Relaxed crystal structures

KLi2VS4 (I-42m), relaxed in r2SCAN+rVV10:
{"group": "I-42m", "cell": {"a": 6.551, "c": 8.199}, "sites": [["K", "2a", 0, 0, 0], ["V", "2b", 0, 0, 0.5], ["Li", "4d", 0, 0.5, 0.25], ["S", "8i", 0.1894, 0.1894, 0.3481]]}

RbLi2AsS4 (I-42m), relaxed in r2SCAN+rVV10:
{"group": "I-42m", "cell": {"a": 6.656, "c": 8.323}, "sites": [["Rb", "2a", 0, 0, 0], ["As", "2b", 0, 0, 0.5], ["Li", "4d", 0, 0.5, 0.25], ["S", "8i", 0.1884, 0.1884, 0.349]]}

CsLi2AsS4 (I-42m), relaxed in r2SCAN+rVV10:
{"group": "I-42m", "cell": {"a": 6.781, "c": 8.625}, "sites": [["Cs", "2a", 0, 0, 0], ["As", "2b", 0, 0, 0.5], ["Li", "4d", 0, 0.5, 0.25], ["S", "8i", 0.1838, 0.1838, 0.3522]]}

CsLi2SbS4 (I-42m), relaxed in r2SCAN+rVV10:
{"group": "I-42m", "cell": {"a": 6.895, "c": 8.847}, "sites": [["Cs", "2a", 0, 0, 0], ["Sb", "2b", 0, 0, 0.5], ["Li", "4d", 0, 0.5, 0.25], ["S", "8i", 0.1929, 0.1929, 0.3419]]}

K2LiAsS4 (I-42m), relaxed in r2SCAN+rVV10:
{"group": "I-42m", "cell": {"a": 7.623, "c": 6.411}, "sites": [["Li", "2a", 0, 0, 0], ["As", "2b", 0, 0, 0.5], ["K", "4c", 0, 0.5, 0], ["S", "8i", 0.1593, 0.1593, 0.2894]]}

Rb2LiAsS4 (I-42m), relaxed in r2SCAN+rVV10:
{"group": "I-42m", "cell": {"a": 7.895, "c": 6.525}, "sites": [["Li", "2a", 0, 0, 0], ["As", "2b", 0, 0, 0.5], ["Rb", "4c", 0, 0.5, 0], ["S", "8i", 0.153, 0.153, 0.2908]]}

Cs2LiAsS4 (Fddd), relaxed in r2SCAN+rVV10:
{"group": "Fddd", "origin": 2, "cell": {"a": 5.988, "b": 13.53, "c": 24.048}, "sites": [["Cs", "16g", 0.125, 0.125, 0.4453], ["Li", "8a", 0.125, 0.125, 0.125], ["As", "8b", 0.125, 0.125, 0.625], ["S", "32h", 0.0919, 0.2848, 0.9268]]}
